Relaxed structures from a DFT study of these cases:
- MoCl5 adsorbed on a full inhibitor layer of benzenethiol (bound by PhSH + OH* → C6H5S* + H2O; 2.7 per nm²) on amorphous Al2O3 with 7.2 OH per nm²
- the reaction [C6H5S]* + MoCl5 → Cl* + [C6H5S]MoCl4 at a full inhibitor layer of benzenethiol (bound by PhSH + OH* → C6H5S* + H2O; 2.7 per nm²) on amorphous Al2O3 with 7.2 OH per nm²
- the reaction O-H* + MoCl5 → O-MoCl4* + HCl at a full inhibitor layer of benzenethiol (bound by PhSH + OH* → C6H5S* + H2O; 2.7 per nm²) on amorphous Al2O3 with 7.2 OH per nm²
- MoCl5 adsorbed on a full inhibitor layer of benzenethiol (bound by PhSH + OH* → C6H5S* + H2O; 2.7 per nm²), less one molecule per cell, on amorphous Al2O3 with 7.2 OH per nm²
- the reaction [C6H5S]* + MoCl5 → Cl* + [C6H5S]MoCl4 at a full inhibitor layer of benzenethiol (bound by PhSH + OH* → C6H5S* + H2O; 2.7 per nm²), less one molecule per cell, on amorphous Al2O3 with 7.2 OH per nm²
- the reaction MoCl5 → MoCl4* + Cl* at a full inhibitor layer of benzenethiol (bound by PhSH + OH* → C6H5S* + H2O; 2.7 per nm²), less one molecule per cell, on amorphous Al2O3 with 7.2 OH per nm²
- the reaction O-H* + MoCl5 → O-MoCl4* + HCl at a full inhibitor layer of benzenethiol (bound by PhSH + OH* → C6H5S* + H2O; 2.7 per nm²), less one molecule per cell, on amorphous Al2O3 with 7.2 OH per nm²

They can include metastable forms and reference structures, such as a clean host or a free molecule. Learned potentials proposed many of the starting structures, and made any amorphous part.

A slab (Al36C12Cl5H22MoO59S2, net moment 1 μB), relaxed in r2SCAN+rVV10 with the first 52 atoms held:
137
Lattice="10.3634 0 0 -0.0736 10.699 0 0 0 30" pbc="T T F"
H 0.559 4.656 6
H 9.607 0.713 6.199
H 5.632 10.403 6.731
O 0.467 5.129 6.829
O 9.748 10.666 6.761
H 9.216 6.821 7.071
O 5.081 10.394 7.52
H 5.85 3.325 7.611
H 1.074 0.032 7.696
O 8.667 6.339 7.703
O 9.895 2.857 7.856
O 7.309 9.059 7.923
O 7.394 1.112 8.008
O 5.21 2.731 8.013
O 2.407 3.369 8.13
Al 9.449 4.684 8.081
Al 1.776 5.05 8.104
O 2.843 6.349 8.106
Al 8.641 10.293 8.097
O 1.708 0.529 8.281
Al 1.059 2.227 8.485
Al 5.694 1.061 8.626
O 7.882 4.029 8.639
O 9.609 8.793 8.656
Al 8.473 2.212 8.85
Al 5.698 9.097 8.78
Al 8.071 7.672 8.858
O 3.776 9.044 9.201
Al 3.864 3.176 9.336
O 0.419 4.942 9.326
O 9.387 0.712 9.424
Al 3.141 7.388 9.432
O 4.031 1.361 9.509
O 6.329 7.542 9.528
Al 2.936 10.63 9.5
O 5.972 10.427 9.972
Al 6.879 4.149 10.114
O 0.801 2.328 10.245
O 5.134 4.168 10.174
Al 10.305 8.272 10.16
O 1.593 7.613 10.329
O 9.011 7.104 10.36
O 7.605 2.534 10.503
O 2.728 4.054 10.619
Al 0.226 0.58 10.739
O 4.096 6.629 10.674
Al 0.954 4.024 10.781
O 1.936 10.629 10.955
O 7.274 5.504 11.122
Al 5.875 6.843 11.183
O 9.971 9.604 11.252
Al 4.009 4.947 11.604
Al 5.885 10.109 11.636
Al 8.885 5.926 11.708
O 10.073 4.563 11.956
Al 8 1.816 12.094
Al 2.001 7.27 12.079
O 9.721 1.307 12.198
O 6.38 8.451 12.196
O 4.385 10.542 12.486
O 6.865 0.549 12.586
O 2.486 5.65 12.586
O 5.242 5.974 12.616
O 0.314 7.467 12.708
Al 2.55 10.409 12.692
O 4.497 3.602 12.804
Al 10.099 9.158 12.901
O 2.763 8.538 13.043
O 7.589 3.105 13.182
O 2.289 1.455 13.283
O 8.64 5.949 13.509
O 0.897 10.241 13.539
Al 0.363 1.227 13.712
Al 3.497 2.558 13.781
Al 6.007 3.347 13.822
Al 9.73 4.38 13.835
Al 7.089 8.524 13.88
Al 5.373 0.252 14.003
O 8.837 8.634 13.966
Al 2.274 5.42 14.34
Al 5.168 6.163 14.319
O 0.202 2.888 14.359
O 5.037 1.907 14.493
O 0.57 5.548 14.545
Al 9.993 7.084 14.48
O 2.596 3.724 14.795
O 3.528 6.608 14.838
O 6.518 7.16 14.799
O 6.581 9.989 14.791
O 9.389 0.836 14.92
H 1.652 3.358 14.887
O 6.048 4.735 14.93
Al 2.874 8.354 14.878
O 3.757 10.029 14.875
Al 7.666 5.654 15.106
O 8.659 4.18 15.338
O 1.093 8.057 15.284
Al 9.204 2.521 15.72
Al 7.986 10.687 15.701
H 3.682 10.415 15.768
O 8.878 6.787 15.932
O 7.578 1.661 16.238
H 0.934 8.091 16.254
H 8.581 7.618 16.362
O 8.322 9.437 16.843
H 6.96 1.912 16.931
S 3.621 8.273 17.266
Cl 2.106 5.45 17.434
H 2.181 0.099 17.476
H 9.03 9.548 17.484
S 0.099 2.425 17.593
H 9.441 5.148 17.702
C 3.213 0.276 17.766
C 4.055 9.913 17.799
H 2.898 2.365 18.125
C 3.614 1.552 18.156
C 5.358 10.133 18.247
H 6.067 9.315 18.265
Cl 0.398 8.116 18.392
C 9.002 4.591 18.519
C 4.911 1.767 18.614
C 5.809 0.703 18.671
C 9.343 3.248 18.705
H 5.214 2.755 18.946
H 6.813 0.863 19.05
Mo 2.388 6.982 19.16
H 7.877 6.258 19.254
C 8.127 5.212 19.401
Cl 4.38 5.972 19.741
C 8.821 2.55 19.796
H 9.111 1.518 19.954
Cl 2.883 8.811 20.414
C 7.596 4.513 20.481
C 7.953 3.185 20.679
Cl 1.155 5.833 20.66
H 6.921 5.004 21.171
H 7.559 2.636 21.526

A slab (Al36C12Cl5H22MoO59S2, net moment 1 μB), relaxed in r2SCAN+rVV10 with the first 52 atoms held:
137
Lattice="10.3634 0 0 -0.0736 10.699 0 0 0 30" pbc="T T F"
H 0.559 4.656 6
H 9.607 0.713 6.199
H 5.632 10.403 6.731
O 0.467 5.129 6.829
O 9.748 10.666 6.761
H 9.216 6.821 7.071
O 5.081 10.394 7.52
H 5.85 3.325 7.611
H 1.074 0.032 7.696
O 8.667 6.339 7.703
O 9.895 2.857 7.856
O 7.309 9.059 7.923
O 7.394 1.112 8.008
O 5.21 2.731 8.013
O 2.407 3.369 8.13
Al 9.449 4.684 8.081
Al 1.776 5.05 8.104
O 2.843 6.349 8.106
Al 8.641 10.293 8.097
O 1.708 0.529 8.281
Al 1.059 2.227 8.485
Al 5.694 1.061 8.626
O 7.882 4.029 8.639
O 9.609 8.793 8.656
Al 8.473 2.212 8.85
Al 5.698 9.097 8.78
Al 8.071 7.672 8.858
O 3.776 9.044 9.201
Al 3.864 3.176 9.336
O 0.419 4.942 9.326
O 9.387 0.712 9.424
Al 3.141 7.388 9.432
O 4.031 1.361 9.509
O 6.329 7.542 9.528
Al 2.936 10.63 9.5
O 5.972 10.427 9.972
Al 6.879 4.149 10.114
O 0.801 2.328 10.245
O 5.134 4.168 10.174
Al 10.305 8.272 10.16
O 1.593 7.613 10.329
O 9.011 7.104 10.36
O 7.605 2.534 10.503
O 2.728 4.054 10.619
Al 0.226 0.58 10.739
O 4.096 6.629 10.674
Al 0.954 4.024 10.781
O 1.936 10.629 10.955
O 7.274 5.504 11.122
Al 5.875 6.843 11.183
O 9.971 9.604 11.252
Al 4.009 4.947 11.604
Al 5.894 10.109 11.636
Al 8.882 5.93 11.704
O 10.062 4.556 11.954
Al 8.008 1.819 12.092
Al 1.997 7.26 12.081
O 9.738 1.322 12.211
O 6.388 8.448 12.194
O 4.392 10.528 12.486
O 6.879 0.551 12.579
O 2.483 5.648 12.583
O 5.241 5.972 12.617
O 0.301 7.458 12.703
Al 2.556 10.405 12.691
O 4.517 3.572 12.769
Al 10.093 9.146 12.896
O 2.75 8.539 13.037
O 7.613 3.11 13.187
O 2.298 1.437 13.303
O 8.627 5.947 13.508
O 0.887 10.226 13.546
Al 0.392 1.209 13.711
Al 3.482 2.595 13.814
Al 6.006 3.337 13.799
Al 9.708 4.399 13.817
Al 7.082 8.516 13.881
Al 5.36 0.252 14.006
O 8.832 8.639 13.971
O 0.3 2.919 14.349
Al 2.28 5.372 14.347
Al 5.155 6.148 14.322
O 5.045 1.906 14.492
O 0.561 5.544 14.534
Al 9.998 7.081 14.486
H 1.266 3.261 14.665
O 2.602 3.733 14.775
O 3.519 6.611 14.836
O 6.508 7.153 14.801
O 6.584 9.992 14.782
O 9.389 0.915 14.92
O 6.059 4.724 14.918
Al 2.869 8.339 14.869
O 3.76 10.009 14.878
Al 7.657 5.649 15.1
O 8.673 4.162 15.328
O 1.087 8.056 15.288
Al 7.995 10.69 15.674
Al 9.15 2.525 15.816
H 3.677 10.401 15.767
O 8.872 6.774 15.93
O 7.555 1.639 16.269
H 0.934 8.091 16.258
H 8.579 7.605 16.362
O 8.361 9.446 16.809
H 6.906 1.843 16.951
S 3.606 8.28 17.288
H 2.191 0.124 17.432
Cl 2.163 5.467 17.46
H 9.055 9.569 17.463
S 0.078 2.42 17.637
C 3.219 0.294 17.74
H 9.461 5.161 17.7
C 4.045 9.92 17.811
H 2.927 2.397 18.044
C 3.629 1.573 18.111
H 6.034 9.303 18.34
C 5.34 10.132 18.286
Cl 0.386 8.107 18.41
C 9.007 4.622 18.522
C 4.917 1.78 18.596
C 5.798 0.704 18.698
C 9.323 3.278 18.731
H 5.226 2.77 18.915
H 6.793 0.857 19.101
H 7.906 6.32 19.224
Mo 2.388 6.998 19.184
C 8.137 5.272 19.389
C 8.784 2.606 19.829
Cl 4.38 6.008 19.802
H 9.056 1.571 20.005
Cl 2.884 8.842 20.418
C 7.591 4.6 20.478
C 7.924 3.269 20.698
Cl 1.152 5.84 20.676
H 6.921 5.114 21.156
H 7.517 2.741 21.553

A slab (Al36C12Cl5H22MoO59S2, net moment 1 μB), relaxed in r2SCAN+rVV10 with the first 52 atoms held:
137
Lattice="10.3634 0 0 -0.0736 10.699 0 0 0 30" pbc="T T F"
H 0.559 4.656 6
H 9.607 0.713 6.199
H 5.632 10.403 6.731
O 0.467 5.129 6.829
O 9.748 10.666 6.761
H 9.216 6.821 7.071
O 5.081 10.394 7.52
H 5.85 3.325 7.611
H 1.074 0.032 7.696
O 8.667 6.339 7.703
O 9.895 2.857 7.856
O 7.309 9.059 7.923
O 7.394 1.112 8.008
O 5.21 2.731 8.013
O 2.407 3.369 8.13
Al 9.449 4.684 8.081
Al 1.776 5.05 8.104
O 2.843 6.349 8.106
Al 8.641 10.293 8.097
O 1.708 0.529 8.281
Al 1.059 2.227 8.485
Al 5.694 1.061 8.626
O 7.882 4.029 8.639
O 9.609 8.793 8.656
Al 8.473 2.212 8.85
Al 5.698 9.097 8.78
Al 8.071 7.672 8.858
O 3.776 9.044 9.201
Al 3.864 3.176 9.336
O 0.419 4.942 9.326
O 9.387 0.712 9.424
Al 3.141 7.388 9.432
O 4.031 1.361 9.509
O 6.329 7.542 9.528
Al 2.936 10.63 9.5
O 5.972 10.427 9.972
Al 6.879 4.149 10.114
O 0.801 2.328 10.245
O 5.134 4.168 10.174
Al 10.305 8.272 10.16
O 1.593 7.613 10.329
O 9.011 7.104 10.36
O 7.605 2.534 10.503
O 2.728 4.054 10.619
Al 0.226 0.58 10.739
O 4.096 6.629 10.674
Al 0.954 4.024 10.781
O 1.936 10.629 10.955
O 7.274 5.504 11.122
Al 5.875 6.843 11.183
O 9.971 9.604 11.252
Al 4.009 4.947 11.604
Al 5.905 10.087 11.64
Al 8.881 5.936 11.724
O 10.055 4.558 11.944
Al 1.983 7.235 12.044
Al 8.048 1.843 12.089
O 9.757 1.309 12.216
O 6.418 8.447 12.213
O 6.892 0.573 12.565
O 2.49 5.647 12.579
O 5.227 6.001 12.632
O 4.435 10.508 12.587
O 4.545 3.568 12.749
O 0.303 7.451 12.677
Al 2.577 10.43 12.668
O 2.762 8.549 12.925
Al 10.117 9.142 12.897
O 7.679 3.132 13.197
O 2.351 1.429 13.326
O 8.639 5.964 13.525
O 0.916 10.23 13.541
Al 0.425 1.222 13.72
Al 3.535 2.597 13.843
Al 6.048 3.39 13.772
Al 9.632 4.403 13.836
Al 7.107 8.476 13.921
Al 5.572 0.34 13.951
O 8.86 8.656 13.991
O 0.309 2.946 14.277
Al 2.283 5.343 14.334
Al 5.177 6.16 14.347
Al 9.958 7.037 14.447
O 5.127 1.927 14.469
O 0.573 5.538 14.546
H 1.228 3.265 14.633
Al 2.826 8.284 14.687
O 2.661 3.742 14.785
O 6.669 10.006 14.801
O 9.437 0.93 14.936
O 6.054 4.725 14.906
O 3.495 6.622 14.861
O 6.499 7.17 14.886
O 3.782 9.7 15.12
O 1.089 8.076 15.225
O 8.693 4.14 15.41
Al 7.589 5.614 15.498
Al 8.087 10.67 15.705
Al 9.18 2.508 15.902
O 8.959 6.804 15.947
H 0.774 8.734 15.858
H 3.833 9.931 16.061
O 7.632 1.574 16.376
H 8.714 7.62 16.428
O 8.626 9.448 16.815
H 6.904 1.879 16.944
H 10.157 5.013 17.327
Cl 4.887 2.843 17.425
S 0.357 2.126 17.478
Cl 7.012 5.608 17.711
H 8.849 9.73 17.705
H 1.542 7.355 17.928
S 3.665 5.634 18.047
C 2.41 7.992 18.054
C 2.273 9.373 18.126
H 1.291 9.832 18.056
C 3.675 7.395 18.19
C 3.394 10.184 18.307
H 3.357 0.561 18.372
C 10.316 4.734 18.361
H 5.784 7.766 18.424
C 4.802 8.208 18.353
C 4.652 9.592 18.409
H 5.528 10.217 18.551
C 0.25 3.413 18.695
H 9.907 6.701 19.094
Mo 5.238 4.365 19.207
C 10.192 5.688 19.362
Cl 7.153 3.104 19.705
C 0.464 3.075 20.033
H 0.69 2.048 20.295
Cl 3.887 3.28 20.622
C 0.041 5.355 20.693
Cl 5.742 6.059 20.656
C 0.37 4.045 21.022
H 10.304 6.104 21.469
H 0.537 3.769 22.056

A slab (Al36C12Cl5H22MoO59S2, net moment 1 μB), relaxed in r2SCAN+rVV10 with the first 52 atoms held:
137
Lattice="10.3634 0 0 -0.0736 10.699 0 0 0 30" pbc="T T F"
H 0.559 4.656 6
H 9.607 0.713 6.199
H 5.632 10.403 6.731
O 0.467 5.129 6.829
O 9.748 10.666 6.761
H 9.216 6.821 7.071
O 5.081 10.394 7.52
H 5.85 3.325 7.611
H 1.074 0.032 7.696
O 8.667 6.339 7.703
O 9.895 2.857 7.856
O 7.309 9.059 7.923
O 7.394 1.112 8.008
O 5.21 2.731 8.013
O 2.407 3.369 8.13
Al 9.449 4.684 8.081
Al 1.776 5.05 8.104
O 2.843 6.349 8.106
Al 8.641 10.293 8.097
O 1.708 0.529 8.281
Al 1.059 2.227 8.485
Al 5.694 1.061 8.626
O 7.882 4.029 8.639
O 9.609 8.793 8.656
Al 8.473 2.212 8.85
Al 5.698 9.097 8.78
Al 8.071 7.672 8.858
O 3.776 9.044 9.201
Al 3.864 3.176 9.336
O 0.419 4.942 9.326
O 9.387 0.712 9.424
Al 3.141 7.388 9.432
O 4.031 1.361 9.509
O 6.329 7.542 9.528
Al 2.936 10.63 9.5
O 5.972 10.427 9.972
Al 6.879 4.149 10.114
O 0.801 2.328 10.245
O 5.134 4.168 10.174
Al 10.305 8.272 10.16
O 1.593 7.613 10.329
O 9.011 7.104 10.36
O 7.605 2.534 10.503
O 2.728 4.054 10.619
Al 0.226 0.58 10.739
O 4.096 6.629 10.674
Al 0.954 4.024 10.781
O 1.936 10.629 10.955
O 7.274 5.504 11.122
Al 5.875 6.843 11.183
O 9.971 9.604 11.252
Al 4.009 4.947 11.604
Al 5.885 10.108 11.635
Al 8.885 5.926 11.709
O 10.075 4.564 11.956
Al 8.001 1.817 12.095
Al 2.001 7.266 12.077
O 9.721 1.306 12.198
O 6.381 8.451 12.196
O 4.386 10.544 12.486
O 6.864 0.55 12.586
O 2.489 5.65 12.594
O 5.243 5.974 12.615
O 0.315 7.467 12.708
Al 2.551 10.412 12.689
O 4.499 3.603 12.804
Al 10.101 9.158 12.901
O 2.765 8.54 13.031
O 7.589 3.105 13.183
O 2.288 1.457 13.282
O 8.642 5.95 13.51
O 0.9 10.242 13.538
Al 0.364 1.228 13.714
Al 3.497 2.56 13.781
Al 6.008 3.347 13.824
Al 9.732 4.381 13.837
Al 7.091 8.524 13.879
Al 5.379 0.256 13.999
O 8.839 8.635 13.966
Al 5.172 6.164 14.317
O 0.198 2.887 14.361
Al 2.276 5.425 14.351
O 5.036 1.907 14.493
O 0.572 5.549 14.55
Al 9.996 7.086 14.483
O 2.601 3.726 14.797
O 3.534 6.619 14.838
O 6.52 7.161 14.8
O 6.58 9.987 14.789
O 9.391 0.831 14.921
H 1.661 3.361 14.901
O 6.049 4.736 14.931
Al 2.871 8.356 14.859
O 3.755 10.022 14.875
Al 7.67 5.656 15.108
O 8.659 4.181 15.339
O 1.101 8.059 15.28
Al 9.199 2.518 15.719
Al 7.986 10.684 15.701
H 3.669 10.42 15.762
O 8.88 6.791 15.934
O 7.566 1.66 16.221
H 0.94 8.115 16.253
H 8.582 7.623 16.363
O 8.313 9.434 16.846
H 6.946 1.909 16.913
S 3.619 8.288 17.285
Cl 2.195 5.433 17.428
H 2.17 0.106 17.454
H 9.026 9.539 17.483
S 0.07 2.403 17.605
C 3.201 0.291 17.744
H 9.484 5.153 17.661
C 4.044 9.932 17.808
C 3.599 1.574 18.114
H 2.884 2.387 18.065
Cl 0.505 8.259 18.35
H 6.049 9.339 18.309
C 5.343 10.158 18.264
C 9.029 4.622 18.487
C 4.893 1.799 18.576
C 5.791 0.737 18.663
C 9.333 3.275 18.698
H 5.191 2.794 18.89
H 6.791 0.904 19.049
Mo 2.454 6.998 19.146
H 7.958 6.336 19.193
C 8.173 5.285 19.358
Cl 4.376 5.873 19.727
C 8.792 2.613 19.802
H 9.054 1.576 19.981
C 7.625 4.622 20.452
Cl 3.127 8.748 20.463
Cl 1.052 6.047 20.613
C 7.943 3.288 20.673
H 6.967 5.147 21.133
H 7.535 2.767 21.532

A slab (Al36C12H22O59S2), relaxed in r2SCAN+rVV10 with the first 52 atoms held:
131
Lattice="10.3634 0 0 -0.0736 10.699 0 0 0 27.5" pbc="T T F"
H 0.559 4.656 6
H 9.607 0.713 6.199
H 5.632 10.403 6.731
O 0.467 5.129 6.829
O 9.748 10.666 6.761
H 9.216 6.821 7.071
O 5.081 10.394 7.52
H 5.85 3.325 7.611
H 1.074 0.032 7.696
O 8.667 6.339 7.703
O 9.895 2.857 7.856
O 7.309 9.059 7.923
O 7.394 1.112 8.008
O 5.21 2.731 8.013
O 2.407 3.369 8.13
Al 9.449 4.684 8.081
Al 1.776 5.05 8.104
O 2.843 6.349 8.106
Al 8.641 10.293 8.097
O 1.708 0.529 8.281
Al 1.059 2.227 8.485
Al 5.694 1.061 8.626
O 7.882 4.029 8.639
O 9.609 8.793 8.656
Al 8.473 2.212 8.85
Al 5.698 9.097 8.78
Al 8.071 7.672 8.858
O 3.776 9.044 9.201
Al 3.864 3.176 9.336
O 0.419 4.942 9.326
O 9.387 0.712 9.424
Al 3.141 7.388 9.432
O 4.031 1.361 9.509
O 6.329 7.542 9.528
Al 2.936 10.63 9.5
O 5.972 10.427 9.972
Al 6.879 4.149 10.114
O 0.801 2.328 10.245
O 5.134 4.168 10.174
Al 10.305 8.272 10.16
O 1.593 7.613 10.329
O 9.011 7.104 10.36
O 7.605 2.534 10.503
O 2.728 4.054 10.619
Al 0.226 0.58 10.739
O 4.096 6.629 10.674
Al 0.954 4.024 10.781
O 1.936 10.629 10.955
O 7.274 5.504 11.122
Al 5.875 6.843 11.183
O 9.971 9.604 11.252
Al 4.009 4.947 11.604
Al 5.898 10.108 11.634
Al 8.885 5.933 11.7
O 10.056 4.555 11.951
Al 8.01 1.817 12.088
Al 1.994 7.269 12.084
O 9.737 1.318 12.221
O 6.386 8.442 12.187
O 4.397 10.533 12.469
O 6.888 0.545 12.579
O 2.473 5.648 12.567
O 5.236 5.974 12.622
O 0.286 7.448 12.689
Al 2.565 10.4 12.7
O 4.508 3.574 12.773
Al 10.094 9.142 12.897
O 2.751 8.534 13.054
O 7.613 3.111 13.18
O 2.302 1.439 13.316
O 8.619 5.947 13.505
O 0.887 10.226 13.543
Al 0.405 1.209 13.717
Al 3.482 2.599 13.834
Al 6.003 3.338 13.79
Al 9.692 4.391 13.808
Al 7.071 8.501 13.871
Al 5.358 0.249 14
O 8.821 8.648 13.971
O 0.296 2.925 14.327
Al 2.27 5.363 14.317
Al 5.132 6.142 14.33
O 5.056 1.908 14.489
O 0.554 5.53 14.536
Al 9.979 7.065 14.473
H 1.232 3.258 14.671
O 2.618 3.747 14.803
O 6.492 7.146 14.803
O 3.787 10.036 14.841
O 6.589 9.979 14.774
O 6.048 4.718 14.922
O 3.493 6.585 14.86
Al 2.871 8.352 14.913
O 9.431 0.914 14.974
Al 7.644 5.645 15.1
O 1.035 8.046 15.229
O 8.653 4.153 15.315
Al 8.01 10.659 15.647
H 3.696 10.41 15.737
Al 9.11 2.525 15.827
O 8.863 6.76 15.919
O 7.524 1.599 16.228
H 0.943 8.171 16.187
H 8.582 7.574 16.383
H 6.791 1.793 16.822
O 8.419 9.449 16.818
H 2.084 0.356 17.254
S 3.189 8.361 17.281
H 9.002 9.671 17.545
C 3.107 0.425 17.61
S -0.018 2.598 17.686
H 3.019 2.55 17.803
C 3.801 9.955 17.75
C 3.636 1.67 17.935
H 1.477 5.038 18.055
C 9.863 4.222 18.242
C 0.451 5.237 18.344
C 5.101 10.069 18.261
C 4.925 1.768 18.45
H 5.707 9.177 18.365
C 5.683 0.611 18.625
H 7.804 3.699 18.561
C 8.542 4.492 18.612
H 5.321 2.735 18.739
C 0.09 6.494 18.818
H 0.85 7.264 18.901
H 6.683 0.672 19.043
C 8.18 5.754 19.067
C 9.137 6.758 19.178
H 7.152 5.947 19.354
H 8.857 7.734 19.555

A slab (Al36C12H22O59S2), relaxed in r2SCAN+rVV10 with the first 52 atoms held:
131
Lattice="10.3634 0 0 -0.0736 10.699 0 0 0 27.5" pbc="T T F"
H 0.559 4.656 6
H 9.607 0.713 6.199
H 5.632 10.403 6.731
O 0.467 5.129 6.829
O 9.748 10.666 6.761
H 9.216 6.821 7.071
O 5.081 10.394 7.52
H 5.85 3.325 7.611
H 1.074 0.032 7.696
O 8.667 6.339 7.703
O 9.895 2.857 7.856
O 7.309 9.059 7.923
O 7.394 1.112 8.008
O 5.21 2.731 8.013
O 2.407 3.369 8.13
Al 9.449 4.684 8.081
Al 1.776 5.05 8.104
O 2.843 6.349 8.106
Al 8.641 10.293 8.097
O 1.708 0.529 8.281
Al 1.059 2.227 8.485
Al 5.694 1.061 8.626
O 7.882 4.029 8.639
O 9.609 8.793 8.656
Al 8.473 2.212 8.85
Al 5.698 9.097 8.78
Al 8.071 7.672 8.858
O 3.776 9.044 9.201
Al 3.864 3.176 9.336
O 0.419 4.942 9.326
O 9.387 0.712 9.424
Al 3.141 7.388 9.432
O 4.031 1.361 9.509
O 6.329 7.542 9.528
Al 2.936 10.63 9.5
O 5.972 10.427 9.972
Al 6.879 4.149 10.114
O 0.801 2.328 10.245
O 5.134 4.168 10.174
Al 10.305 8.272 10.16
O 1.593 7.613 10.329
O 9.011 7.104 10.36
O 7.605 2.534 10.503
O 2.728 4.054 10.619
Al 0.226 0.58 10.739
O 4.096 6.629 10.674
Al 0.954 4.024 10.781
O 1.936 10.629 10.955
O 7.274 5.504 11.122
Al 5.875 6.843 11.183
O 9.971 9.604 11.252
Al 4.009 4.947 11.604
Al 5.885 10.112 11.634
Al 8.889 5.926 11.706
O 10.072 4.558 11.962
Al 7.999 1.816 12.094
Al 1.997 7.279 12.078
O 9.721 1.312 12.198
O 6.372 8.448 12.19
O 4.384 10.548 12.469
O 6.868 0.547 12.588
O 2.471 5.649 12.563
O 5.236 5.976 12.62
O 0.298 7.454 12.692
Al 2.554 10.406 12.702
O 4.482 3.61 12.815
Al 10.095 9.152 12.902
O 2.762 8.532 13.056
O 7.588 3.108 13.182
O 2.28 1.461 13.289
O 8.635 5.942 13.513
O 0.891 10.242 13.535
Al 0.361 1.226 13.713
Al 3.49 2.559 13.796
Al 6.001 3.344 13.82
Al 9.717 4.366 13.84
Al 7.073 8.514 13.87
Al 5.358 0.248 14.002
O 8.821 8.624 13.957
Al 2.26 5.409 14.3
Al 5.146 6.155 14.326
O 0.193 2.881 14.379
O 5.036 1.909 14.489
Al 9.97 7.069 14.462
O 0.563 5.535 14.563
O 2.585 3.728 14.817
O 6.504 7.152 14.8
O 6.571 9.974 14.787
O 3.759 10.065 14.835
O 9.383 0.828 14.92
H 1.641 3.358 14.9
O 6.037 4.729 14.935
O 3.499 6.57 14.856
Al 2.873 8.365 14.915
Al 7.651 5.647 15.105
O 1.036 8.051 15.218
O 8.647 4.175 15.346
Al 9.18 2.509 15.726
H 3.669 10.433 15.735
Al 7.974 10.677 15.684
O 8.867 6.786 15.94
O 7.54 1.647 16.202
H 0.951 8.176 16.176
H 8.565 7.627 16.343
H 6.892 1.894 16.869
O 8.365 9.452 16.852
S 3.206 8.333 17.251
H 2.052 0.306 17.369
H 9.012 9.685 17.522
C 3.091 0.384 17.672
S 10.34 2.385 17.66
H 9.389 5.133 17.687
C 3.812 9.926 17.735
C 3.613 1.626 18.024
H 2.973 2.499 17.967
H 5.759 9.163 18.228
C 5.131 10.045 18.187
C 4.924 1.732 18.478
C 8.878 4.596 18.475
C 5.708 0.583 18.57
C 9.169 3.244 18.688
H 5.327 2.692 18.783
H 6.725 0.652 18.94
H 7.719 6.29 19.086
C 7.938 5.243 19.268
C 8.536 2.573 19.736
H 8.784 1.535 19.924
C 7.292 4.564 20.297
C 7.607 3.231 20.535
H 6.561 5.071 20.913
H 7.122 2.694 21.342
